Relaxed structures from a DFT study of Rh on Cu's site at the coherent twin boundary on (111) in Cu (Fm-3m)

They can include metastable forms and reference structures, such as a clean host or a free molecule. Learned potentials proposed many of the starting structures, and made any amorphous part.

A guest at one site (Cu191Rh), relaxed in r2SCAN:
192
Lattice="7.5852 -4.3793 0 0 8.7586 0 0 0 33.0426" pbc="T T T"
Cu 1.264 -0.731 2.049
Cu 3.792 -0.731 2.049
Cu -0.001 1.46 2.049
Cu 2.528 1.46 2.044
Cu 5.057 1.46 2.049
Cu 1.263 3.65 2.049
Cu 3.793 3.65 2.049
Cu 5.057 -2.92 2.057
Cu 6.319 -0.729 2.051
Cu 6.323 3.651 2.051
Cu 0 5.839 2.057
Cu 2.528 5.836 2.051
Cu 6.325 -3.647 4.118
Cu 5.053 -1.458 4.118
Cu 7.581 -1.457 4.11
Cu 1.263 0.729 4.105
Cu 3.793 0.729 4.105
Cu 6.317 0.732 4.118
Cu 2.528 2.92 4.105
Cu 5.061 2.922 4.11
Cu 1.264 5.104 4.118
Cu 3.793 5.104 4.118
Cu 0.004 7.301 4.118
Cu 2.528 7.293 4.11
Cu 6.314 -2.184 6.179
Cu 0.007 0.004 6.185
Cu 2.528 -0.016 6.153
Cu 5.05 0.004 6.185
Cu 7.577 0.003 6.179
Cu 1.25 2.198 6.153
Cu 3.806 2.198 6.153
Cu 6.328 2.195 6.179
Cu 2.528 4.371 6.185
Cu 5.065 4.382 6.179
Cu 1.266 6.56 6.179
Cu 3.791 6.56 6.179
Cu 5.057 -2.92 8.255
Cu 7.556 -2.908 8.255
Cu 3.797 -0.761 8.255
Cu 6.307 -0.722 8.255
Rh 2.528 1.46 8.255
Cu 5.086 1.471 8.255
Cu 1.24 3.669 8.255
Cu 3.817 3.669 8.255
Cu 6.334 3.657 8.255
Cu 0 5.839 8.255
Cu 2.528 5.823 8.255
Cu 1.26 7.998 8.255
Cu 6.314 -2.184 10.331
Cu 0.007 0.004 10.325
Cu 5.05 0.004 10.325
Cu 7.577 0.003 10.331
Cu 6.328 2.195 10.331
Cu 2.528 4.371 10.325
Cu 5.065 4.382 10.331
Cu 1.266 6.56 10.331
Cu 3.791 6.56 10.331
Cu 2.528 -0.016 10.357
Cu 1.25 2.198 10.357
Cu 3.806 2.198 10.357
Cu 6.325 -3.647 12.392
Cu 5.053 -1.458 12.392
Cu 7.581 -1.457 12.4
Cu 1.263 0.729 12.405
Cu 3.793 0.729 12.405
Cu 6.317 0.732 12.392
Cu 2.528 2.92 12.405
Cu 5.061 2.922 12.4
Cu 1.264 5.104 12.392
Cu 3.793 5.104 12.392
Cu 0.004 7.301 12.392
Cu 2.528 7.293 12.4
Cu 5.057 -2.92 14.453
Cu 1.264 -0.731 14.461
Cu 3.792 -0.731 14.461
Cu 6.319 -0.729 14.459
Cu -0.001 1.46 14.461
Cu 2.528 1.46 14.466
Cu 5.057 1.46 14.461
Cu 1.263 3.65 14.461
Cu 3.793 3.65 14.461
Cu 6.323 3.651 14.459
Cu 0 5.839 14.453
Cu 2.528 5.836 14.459
Cu 3.793 -2.19 16.521
Cu 6.32 -2.19 16.521
Cu 0.001 0 16.523
Cu 2.528 -0.001 16.524
Cu 5.056 0 16.523
Cu 1.263 2.19 16.524
Cu 3.793 2.19 16.524
Cu 6.322 2.19 16.521
Cu 0 4.38 16.521
Cu 2.528 4.378 16.523
Cu 5.057 4.38 16.521
Cu 1.264 6.568 16.521
Cu 6.321 -3.65 18.585
Cu 5.057 -1.46 18.585
Cu 7.584 -1.459 18.585
Cu 1.264 0.73 18.586
Cu 3.792 0.73 18.586
Cu 6.321 0.73 18.585
Cu 2.528 2.919 18.586
Cu 5.058 2.92 18.585
Cu 1.264 5.109 18.585
Cu 3.792 5.109 18.585
Cu 0 7.299 18.585
Cu 2.528 7.298 18.585
Cu 5.057 -2.92 20.646
Cu 1.264 -0.73 20.647
Cu 3.793 -0.73 20.647
Cu 6.321 -0.73 20.648
Cu 0 1.46 20.647
Cu 2.528 1.46 20.649
Cu 5.057 1.46 20.647
Cu 1.264 3.65 20.647
Cu 3.793 3.65 20.647
Cu 6.321 3.65 20.648
Cu 0 5.839 20.646
Cu 2.528 5.839 20.648
Cu 3.793 -2.19 22.709
Cu 6.321 -2.19 22.709
Cu 0.001 0 22.709
Cu 2.528 0 22.709
Cu 5.056 0 22.709
Cu 1.264 2.19 22.709
Cu 3.793 2.19 22.709
Cu 6.321 2.189 22.709
Cu 0 4.38 22.709
Cu 2.528 4.379 22.709
Cu 5.057 4.38 22.709
Cu 1.264 6.569 22.709
Cu 6.321 -3.649 24.776
Cu 2.528 -1.46 24.776
Cu 5.057 -1.46 24.776
Cu 1.264 0.73 24.776
Cu 3.792 0.73 24.776
Cu 6.321 0.73 24.776
Cu -0.001 2.92 24.776
Cu 2.528 2.919 24.776
Cu 5.057 2.92 24.776
Cu 1.264 5.109 24.776
Cu 3.793 5.109 24.776
Cu 0 7.299 24.776
Cu 3.793 -2.19 26.844
Cu 6.321 -2.19 26.844
Cu 0.001 0 26.843
Cu 2.528 0 26.843
Cu 5.056 0 26.843
Cu 1.264 2.19 26.843
Cu 3.793 2.19 26.843
Cu 6.321 2.189 26.844
Cu 0 4.38 26.844
Cu 2.528 4.379 26.843
Cu 5.057 4.38 26.844
Cu 1.264 6.569 26.844
Cu 5.057 -2.92 28.907
Cu 1.264 -0.73 28.906
Cu 3.793 -0.73 28.906
Cu 6.321 -0.73 28.904
Cu 0 1.46 28.906
Cu 2.528 1.46 28.904
Cu 5.057 1.46 28.906
Cu 1.264 3.65 28.906
Cu 3.793 3.65 28.906
Cu 6.321 3.65 28.904
Cu 0 5.839 28.907
Cu 2.528 5.839 28.904
Cu 6.321 -3.65 30.968
Cu 5.057 -1.46 30.968
Cu 7.584 -1.459 30.968
Cu 1.264 0.73 30.967
Cu 3.792 0.73 30.967
Cu 6.321 0.73 30.968
Cu 2.528 2.919 30.967
Cu 5.058 2.92 30.968
Cu 1.264 5.109 30.968
Cu 3.792 5.109 30.968
Cu 0 7.299 30.968
Cu 2.528 7.298 30.968
Cu 3.793 -2.19 33.032
Cu 6.32 -2.19 33.032
Cu 0.001 0 33.03
Cu 2.528 -0.001 33.028
Cu 5.056 0 33.03
Cu 1.263 2.19 33.028
Cu 3.793 2.19 33.028
Cu 6.322 2.19 33.032
Cu 0 4.38 33.032
Cu 2.528 4.378 33.03
Cu 5.057 4.38 33.032
Cu 1.264 6.568 33.032

A guest at one site (Cu191Rh), relaxed in r2SCAN:
192
Lattice="7.5852 -4.3793 0 0 8.7586 0 0 0 33.0426" pbc="T T T"
Cu 5.052 -2.917 2.046
Cu 1.265 -0.73 2.043
Cu 0 1.461 2.043
Cu 2.534 1.463 2.046
Cu 6.32 3.649 2.043
Cu 0 5.833 2.046
Cu 3.789 -0.727 2.053
Cu 6.32 -0.734 2.053
Cu 5.06 1.461 2.053
Cu 1.265 3.645 2.053
Cu 3.796 3.652 2.053
Cu 2.525 5.841 2.053
Cu 6.305 -3.64 4.09
Cu 2.526 -1.458 4.119
Cu 5.051 -1.456 4.116
Cu 1.28 0.739 4.09
Cu 3.798 0.733 4.116
Cu 6.321 0.723 4.116
Cu 0 2.917 4.119
Cu 2.534 2.923 4.116
Cu 5.059 2.921 4.119
Cu 1.264 5.102 4.116
Cu 3.787 5.112 4.116
Cu 0 7.281 4.09
Cu 3.791 -2.189 6.187
Cu 6.307 -2.167 6.187
Rh 0 0 6.18
Cu 2.555 0.001 6.187
Cu 5.057 0 6.187
Cu 1.279 2.212 6.187
Cu 3.794 2.191 6.187
Cu 6.308 2.166 6.187
Cu 0 4.378 6.187
Cu 2.528 4.379 6.187
Cu 5.03 4.38 6.187
Cu 1.277 6.545 6.187
Cu 5.056 -2.919 8.261
Cu 1.276 -0.737 8.282
Cu 3.797 -0.731 8.263
Cu 6.32 -0.725 8.263
Cu 0 1.474 8.282
Cu 2.529 1.46 8.261
Cu 5.053 1.457 8.263
Cu 3.788 3.648 8.263
Cu 6.309 3.643 8.282
Cu 1.265 3.654 8.263
Cu 0 5.839 8.261
Cu 2.532 5.836 8.263
Cu 3.793 -2.19 10.329
Cu 6.319 -2.187 10.337
Cu 0 0 10.333
Cu 2.532 0 10.337
Cu 5.057 0 10.332
Cu 1.266 2.193 10.337
Cu 3.793 2.19 10.329
Cu 6.319 2.187 10.337
Cu 0 4.379 10.329
Cu 2.528 4.379 10.332
Cu 5.053 4.379 10.337
Cu 1.266 6.566 10.337
Cu 6.321 -3.649 12.395
Cu 2.529 -1.46 12.398
Cu 5.055 -1.459 12.395
Cu 1.264 0.73 12.395
Cu 3.794 0.731 12.395
Cu 6.321 0.728 12.395
Cu 0 2.92 12.398
Cu 2.531 2.92 12.395
Cu 5.057 2.919 12.398
Cu 1.264 5.107 12.395
Cu 3.791 5.111 12.395
Cu 0 7.299 12.395
Cu 5.057 -2.92 14.457
Cu 1.264 -0.73 14.459
Cu 3.792 -0.728 14.459
Cu 6.32 -0.731 14.459
Cu 0 1.46 14.459
Cu 2.528 1.46 14.457
Cu 5.058 1.459 14.459
Cu 1.265 3.648 14.459
Cu 6.321 3.649 14.459
Cu 3.793 3.651 14.459
Cu 0 5.839 14.457
Cu 2.527 5.839 14.459
Cu 3.792 -2.19 16.519
Cu 6.321 -2.19 16.522
Cu 0 0 16.521
Cu 2.528 0 16.522
Cu 5.057 0 16.521
Cu 1.264 2.189 16.522
Cu 3.793 2.19 16.519
Cu 6.321 2.19 16.522
Cu 0 4.379 16.519
Cu 2.528 4.379 16.521
Cu 5.057 4.38 16.522
Cu 1.264 6.569 16.522
Cu 6.321 -3.649 18.584
Cu 2.528 -1.46 18.583
Cu 5.057 -1.46 18.583
Cu 1.264 0.73 18.584
Cu 3.793 0.73 18.583
Cu 6.321 0.73 18.583
Cu 0 2.919 18.583
Cu 2.529 2.92 18.583
Cu 5.057 2.92 18.583
Cu 1.264 5.109 18.583
Cu 3.792 5.109 18.583
Cu 0 7.299 18.584
Cu 5.057 -2.919 20.646
Cu 1.265 -0.73 20.647
Cu 3.793 -0.729 20.646
Cu 6.321 -0.73 20.646
Cu 0 1.46 20.647
Cu 2.529 1.46 20.646
Cu 5.057 1.46 20.646
Cu 1.265 3.649 20.646
Cu 3.793 3.65 20.646
Cu 6.321 3.649 20.647
Cu 0 5.839 20.646
Cu 2.528 5.839 20.646
Cu 3.792 -2.189 22.707
Cu 6.321 -2.189 22.708
Cu 0 0 22.708
Cu 2.529 0 22.708
Cu 5.057 0 22.707
Cu 1.265 2.19 22.708
Cu 3.793 2.19 22.707
Cu 6.321 2.189 22.708
Cu 0 4.379 22.707
Cu 2.528 4.379 22.707
Cu 5.056 4.38 22.708
Cu 1.264 6.568 22.708
Cu 6.321 -3.649 24.775
Cu 2.528 -1.459 24.775
Cu 5.057 -1.459 24.775
Cu 1.264 0.73 24.775
Cu 3.793 0.73 24.775
Cu 6.321 0.73 24.775
Cu 0 2.919 24.775
Cu 2.529 2.92 24.775
Cu 5.058 2.92 24.775
Cu 1.264 5.109 24.775
Cu 3.792 5.109 24.775
Cu 0 7.299 24.775
Cu 3.792 -2.189 26.841
Cu 6.321 -2.189 26.842
Cu 0 0 26.841
Cu 2.529 0 26.842
Cu 5.057 0 26.843
Cu 1.264 2.19 26.842
Cu 3.793 2.19 26.841
Cu 6.321 2.189 26.842
Cu 0 4.379 26.841
Cu 2.528 4.379 26.843
Cu 5.056 4.379 26.842
Cu 1.264 6.569 26.842
Cu 5.056 -2.919 28.904
Cu 1.264 -0.73 28.902
Cu 3.793 -0.73 28.904
Cu 6.321 -0.73 28.904
Cu 0 1.46 28.902
Cu 2.529 1.46 28.904
Cu 5.057 1.46 28.904
Cu 1.264 3.65 28.904
Cu 3.793 3.649 28.904
Cu 6.321 3.65 28.902
Cu 0 5.838 28.904
Cu 2.529 5.839 28.904
Cu 6.32 -3.649 30.964
Cu 2.528 -1.459 30.966
Cu 5.057 -1.459 30.967
Cu 1.265 0.73 30.964
Cu 3.793 0.73 30.967
Cu 6.32 0.729 30.967
Cu 0 2.919 30.966
Cu 2.529 2.92 30.967
Cu 5.058 2.92 30.966
Cu 1.265 5.109 30.967
Cu 3.792 5.109 30.967
Cu 0 7.298 30.964
Cu 3.79 -2.188 33.029
Cu 6.32 -2.19 33.028
Cu 0 0 33.024
Cu 2.529 0.001 33.028
Cu 5.057 0 33.034
Cu 1.265 2.19 33.028
Cu 3.795 2.191 33.029
Cu 6.322 2.189 33.028
Cu 0 4.377 33.029
Cu 2.528 4.379 33.034
Cu 5.056 4.38 33.028
Cu 1.264 6.568 33.028

A guest at one site (Cu191Rh), relaxed in r2SCAN:
192
Lattice="7.5852 -4.3793 0 0 8.7586 0 0 0 33.0426" pbc="T T T"
Cu 7.57 -2.911 2.028
Cu 2.543 1.468 2.028
Cu 1.264 8.011 2.028
Cu 5.051 -2.916 2.052
Cu 3.79 -0.729 2.054
Cu 6.315 -0.726 2.052
Cu 5.063 1.463 2.052
Cu 1.264 3.647 2.054
Cu 3.798 3.653 2.052
Cu 6.323 3.651 2.054
Cu 0 5.832 2.052
Cu 2.529 5.832 2.052
Cu 5.057 -1.46 4.123
Cu 7.571 -1.436 4.123
Rh 1.264 0.73 4.122
Cu 3.82 0.73 4.123
Cu 6.321 0.73 4.123
Cu 2.542 2.943 4.123
Cu 5.057 2.92 4.123
Cu 7.571 2.896 4.123
Cu 1.264 5.109 4.123
Cu 3.793 5.109 4.123
Cu 6.293 5.109 4.123
Cu 2.542 7.275 4.123
Cu 3.798 -2.193 6.193
Cu 6.323 -2.191 6.19
Cu 2.543 -0.008 6.215
Cu 5.062 -0.003 6.193
Cu 1.264 2.206 6.215
Cu 3.791 2.189 6.19
Cu 6.316 2.186 6.193
Cu 0 4.386 6.193
Cu 2.529 4.386 6.193
Cu 5.051 4.376 6.193
Cu 7.571 4.371 6.215
Cu 1.264 6.571 6.19
Cu 5.059 -2.921 8.262
Cu 1.264 -0.731 8.268
Cu 3.797 -0.732 8.267
Cu 6.324 -0.731 8.262
Cu -0.001 1.46 8.268
Cu 2.529 1.46 8.268
Cu 5.054 1.458 8.262
Cu 3.79 3.648 8.262
Cu 6.317 3.647 8.267
Cu 1.264 3.654 8.267
Cu 0 5.842 8.262
Cu 2.529 5.842 8.262
Cu 3.795 -2.191 10.332
Cu 6.32 -2.189 10.332
Cu 0 0 10.332
Cu 2.529 0 10.332
Cu 5.059 -0.001 10.332
Cu 1.264 2.19 10.332
Cu 3.794 2.19 10.332
Cu 6.319 2.188 10.332
Cu 0 4.382 10.332
Cu 2.529 4.382 10.332
Cu 5.055 4.378 10.332
Cu 1.264 6.568 10.332
Cu 6.32 -3.649 12.393
Cu 2.529 -1.46 12.393
Cu 5.057 -1.46 12.395
Cu 1.264 0.73 12.394
Cu 3.793 0.73 12.393
Cu 6.321 0.73 12.396
Cu 0 2.92 12.393
Cu 2.529 2.92 12.393
Cu 5.057 2.919 12.395
Cu 1.264 5.109 12.395
Cu 3.793 5.109 12.396
Cu 0 7.298 12.393
Cu 5.057 -2.919 14.457
Cu 1.264 -0.73 14.456
Cu 3.792 -0.73 14.456
Cu 6.321 -0.73 14.457
Cu 0 1.46 14.456
Cu 2.528 1.46 14.456
Cu 5.056 1.46 14.457
Cu 1.264 3.649 14.456
Cu 3.792 3.649 14.457
Cu 6.321 3.649 14.456
Cu 0 5.839 14.457
Cu 2.528 5.839 14.457
Cu 3.793 -2.19 16.519
Cu 6.321 -2.19 16.52
Cu 0 0 16.519
Cu 2.528 0 16.519
Cu 5.057 0 16.519
Cu 1.264 2.19 16.519
Cu 3.792 2.189 16.52
Cu 6.321 2.19 16.519
Cu 0 4.379 16.519
Cu 2.528 4.379 16.519
Cu 5.057 4.379 16.519
Cu 1.264 6.569 16.52
Cu 6.321 -3.65 18.582
Cu 2.529 -1.46 18.582
Cu 5.057 -1.46 18.581
Cu 1.264 0.73 18.582
Cu 3.793 0.73 18.582
Cu 6.321 0.73 18.582
Cu 0 2.92 18.582
Cu 2.528 2.92 18.582
Cu 5.057 2.919 18.581
Cu 1.264 5.109 18.581
Cu 3.793 5.109 18.582
Cu 0 7.299 18.582
Cu 5.057 -2.919 20.644
Cu 1.264 -0.73 20.644
Cu 3.793 -0.73 20.644
Cu 6.321 -0.73 20.644
Cu 0 1.46 20.644
Cu 2.529 1.46 20.644
Cu 5.057 1.46 20.644
Cu 1.264 3.65 20.644
Cu 3.793 3.65 20.644
Cu 6.321 3.649 20.644
Cu 0 5.839 20.644
Cu 2.528 5.839 20.644
Cu 3.792 -2.19 22.706
Cu 6.321 -2.19 22.706
Cu 0 0 22.706
Cu 2.529 0 22.706
Cu 5.057 0.001 22.706
Cu 1.264 2.19 22.706
Cu 3.793 2.19 22.706
Cu 6.322 2.189 22.706
Cu -0.001 4.379 22.706
Cu 2.529 4.379 22.706
Cu 5.057 4.38 22.706
Cu 1.264 6.569 22.706
Cu 6.321 -3.649 24.773
Cu 2.528 -1.46 24.773
Cu 5.056 -1.459 24.772
Cu 1.264 0.73 24.772
Cu 3.793 0.73 24.773
Cu 6.321 0.73 24.774
Cu 0 2.92 24.773
Cu 2.529 2.92 24.773
Cu 5.057 2.92 24.772
Cu 1.264 5.108 24.772
Cu 3.793 5.109 24.774
Cu 0 7.299 24.773
Cu 3.793 -2.189 26.841
Cu 6.32 -2.189 26.841
Cu 0 0 26.839
Cu 2.528 0 26.839
Cu 5.057 0 26.841
Cu 1.264 2.189 26.839
Cu 3.793 2.19 26.841
Cu 6.321 2.19 26.841
Cu 0 4.379 26.841
Cu 2.528 4.379 26.841
Cu 5.057 4.379 26.841
Cu 1.264 6.568 26.841
Cu 5.056 -2.92 28.903
Cu 1.264 -0.73 28.9
Cu 3.792 -0.73 28.902
Cu 6.321 -0.729 28.903
Cu 0 1.46 28.9
Cu 2.529 1.46 28.9
Cu 5.057 1.459 28.903
Cu 1.264 3.649 28.902
Cu 6.322 3.65 28.902
Cu 3.793 3.65 28.903
Cu -0.001 5.839 28.903
Cu 2.529 5.839 28.903
Cu 6.321 -3.649 30.964
Cu 2.528 -1.46 30.964
Cu 5.055 -1.459 30.965
Cu 1.264 0.73 30.96
Cu 3.793 0.731 30.964
Cu 6.321 0.73 30.97
Cu -0.001 2.919 30.964
Cu 2.529 2.919 30.964
Cu 5.059 2.921 30.965
Cu 1.264 5.107 30.965
Cu 3.793 5.109 30.97
Cu 0.001 7.298 30.964
Cu 3.789 -2.188 33.031
Cu 6.316 -2.187 33.025
Cu -0.001 0 33.022
Cu 2.529 0 33.022
Cu 5.054 0.002 33.031
Cu 1.264 2.19 33.022
Cu 3.797 2.192 33.025
Cu 6.325 2.191 33.031
Cu 0 4.375 33.031
Cu 2.529 4.375 33.031
Cu 5.06 4.382 33.031
Cu 1.264 6.563 33.025

A guest at one site (Cu191Rh), relaxed in r2SCAN:
192
Lattice="7.5852 -4.3793 0 0 8.7586 0 0 0 33.0426" pbc="T T T"
Cu 5.057 -2.92 2.059
Cu 7.558 -2.92 2.058
Cu 3.806 -0.754 2.058
Cu 6.321 -0.73 2.059
Rh 2.528 1.46 2.058
Cu 5.084 1.46 2.058
Cu 6.321 3.649 2.059
Cu 1.25 3.673 2.058
Cu 3.806 3.673 2.058
Cu 0 5.839 2.059
Cu 2.528 5.839 2.059
Cu 1.25 8.005 2.058
Cu 2.528 -1.457 4.127
Cu 5.062 -1.463 4.13
Cu 6.327 0.727 4.13
Cu 0.002 2.918 4.127
Cu 5.055 2.918 4.127
Cu 7.58 2.916 4.13
Cu 1.264 5.116 4.13
Cu 3.793 5.116 4.13
Cu 6.315 5.106 4.13
Cu 1.249 0.721 4.152
Cu 3.807 0.721 4.152
Cu 2.528 2.937 4.152
Cu 3.793 -2.186 6.192
Cu 6.324 -2.192 6.192
Cu 2.528 -0.001 6.2
Cu 5.061 -0.003 6.198
Cu 1.263 2.19 6.2
Cu 3.793 2.19 6.2
Cu 6.318 2.187 6.192
Cu 0.003 4.378 6.192
Cu 2.528 4.385 6.198
Cu 5.053 4.378 6.192
Cu 7.581 4.377 6.198
Cu 1.264 6.573 6.192
Cu 5.057 -2.92 8.259
Cu 1.264 -0.73 8.264
Cu 3.793 -0.73 8.264
Cu 6.323 -0.731 8.263
Cu 0 1.459 8.264
Cu 2.528 1.46 8.266
Cu 5.057 1.459 8.264
Cu 1.265 3.65 8.264
Cu 3.792 3.65 8.264
Cu 6.319 3.648 8.263
Cu 0 5.839 8.259
Cu 2.528 5.841 8.263
Cu 3.793 -2.189 10.331
Cu 6.321 -2.191 10.331
Cu 0 0 10.33
Cu 2.528 -0.001 10.331
Cu 5.057 0 10.33
Cu 1.263 2.19 10.331
Cu 3.793 2.19 10.331
Cu 6.321 2.189 10.331
Cu 0.001 4.38 10.331
Cu 2.528 4.38 10.33
Cu 5.056 4.38 10.331
Cu 1.263 6.569 10.331
Cu 6.321 -3.65 12.393
Cu 2.528 -1.46 12.393
Cu 5.057 -1.459 12.393
Cu 1.264 0.73 12.392
Cu 3.793 0.73 12.392
Cu 6.321 0.729 12.393
Cu 0 2.92 12.393
Cu 2.528 2.92 12.392
Cu 5.057 2.92 12.393
Cu 1.265 5.109 12.393
Cu 3.792 5.109 12.393
Cu 0 7.299 12.393
Cu 5.057 -2.92 14.454
Cu 1.264 -0.73 14.454
Cu 3.793 -0.73 14.454
Cu 6.321 -0.73 14.456
Cu 0 1.46 14.454
Cu 2.528 1.46 14.454
Cu 5.057 1.46 14.454
Cu 1.264 3.65 14.454
Cu 3.792 3.65 14.454
Cu 6.321 3.649 14.456
Cu 0 5.839 14.454
Cu 2.528 5.839 14.456
Cu 3.793 -2.189 16.518
Cu 6.321 -2.19 16.518
Cu 0 0 16.517
Cu 2.528 0 16.517
Cu 5.057 0 16.517
Cu 1.264 2.19 16.517
Cu 3.793 2.19 16.517
Cu 6.321 2.189 16.518
Cu 0.001 4.38 16.518
Cu 2.528 4.379 16.517
Cu 5.056 4.38 16.518
Cu 1.264 6.569 16.518
Cu 6.321 -3.65 18.58
Cu 2.528 -1.46 18.58
Cu 5.057 -1.46 18.58
Cu 1.264 0.73 18.58
Cu 3.793 0.73 18.58
Cu 6.321 0.73 18.58
Cu 0 2.92 18.58
Cu 2.528 2.92 18.58
Cu 5.057 2.92 18.58
Cu 1.264 5.11 18.58
Cu 3.792 5.11 18.58
Cu 0 7.299 18.58
Cu 5.057 -2.92 20.643
Cu 1.264 -0.73 20.642
Cu 3.793 -0.73 20.642
Cu 6.321 -0.73 20.643
Cu 0 1.46 20.642
Cu 2.528 1.46 20.641
Cu 5.057 1.46 20.642
Cu 1.264 3.65 20.642
Cu 3.792 3.65 20.642
Cu 6.321 3.649 20.643
Cu 0 5.839 20.643
Cu 2.528 5.839 20.643
Cu 3.793 -2.19 22.705
Cu 6.321 -2.19 22.705
Cu 0 0 22.704
Cu 2.528 0 22.703
Cu 5.057 0 22.704
Cu 1.264 2.19 22.703
Cu 3.792 2.19 22.703
Cu 6.321 2.189 22.705
Cu 0 4.379 22.705
Cu 2.528 4.379 22.704
Cu 5.057 4.379 22.705
Cu 1.264 6.569 22.705
Cu 6.321 -3.65 24.772
Cu 2.528 -1.46 24.772
Cu 5.057 -1.46 24.772
Cu 1.264 0.73 24.77
Cu 3.792 0.73 24.77
Cu 6.321 0.73 24.772
Cu -0.001 2.92 24.772
Cu 2.528 2.919 24.77
Cu 5.057 2.92 24.772
Cu 1.265 5.109 24.772
Cu 3.792 5.109 24.772
Cu 0 7.299 24.772
Cu 3.793 -2.19 26.84
Cu 6.32 -2.19 26.84
Cu 0.001 0 26.838
Cu 2.528 0 26.837
Cu 5.056 0 26.838
Cu 1.264 2.19 26.837
Cu 3.793 2.19 26.837
Cu 6.322 2.189 26.84
Cu 0 4.38 26.84
Cu 2.528 4.379 26.838
Cu 5.057 4.38 26.84
Cu 1.264 6.569 26.84
Cu 5.057 -2.92 28.906
Cu 1.265 -0.73 28.9
Cu 3.792 -0.73 28.9
Cu 6.319 -0.729 28.901
Cu 0 1.46 28.9
Cu 2.528 1.46 28.896
Cu 5.057 1.46 28.9
Cu 1.264 3.649 28.9
Cu 3.793 3.649 28.9
Cu 6.323 3.651 28.901
Cu 0 5.839 28.906
Cu 2.528 5.837 28.901
Cu 6.324 -3.647 30.967
Cu 5.053 -1.458 30.967
Cu 7.58 -1.457 30.961
Cu 1.264 0.73 30.958
Cu 3.793 0.73 30.958
Cu 6.318 0.732 30.967
Cu 2.528 2.92 30.958
Cu 5.062 2.922 30.961
Cu 1.264 5.105 30.967
Cu 3.793 5.105 30.967
Cu 0.004 7.3 30.967
Cu 2.528 7.293 30.961
Cu 6.315 -2.186 33.03
Cu 0.002 0.001 33.033
Cu 2.528 -0.017 33.007
Cu 5.055 0.001 33.033
Cu 7.579 0.003 33.03
Cu 1.249 2.198 33.007
Cu 3.808 2.198 33.007
Cu 6.327 2.193 33.03
Cu 2.528 4.377 33.033
Cu 5.062 4.383 33.03
Cu 1.264 6.562 33.03
Cu 3.793 6.562 33.03
